Relaxed crystal structures

SrCa2AsN (Pnma), relaxed in r2SCAN:
{"group": "Pnma", "cell": {"a": 6.741, "b": 10.166, "c": 6.72}, "sites": [["As", "4c", 0.0184, 0.25, 0.9808], ["N", "4b", 0, 0, 0.5], ["Sr", "4c", 0.4964, 0.25, 0.0476], ["Ca", "8d", 0.2832, 0.0291, 0.7172]]}

Ca3N2 (R-3c), relaxed in HSE06:
{"group": "R-3c", "cell": {"a": 6.162, "c": 16.506}, "sites": [["N", "12c", 0, 0, 0.3539], ["Ca", "18e", 0.2991, 0, 0.25]]}
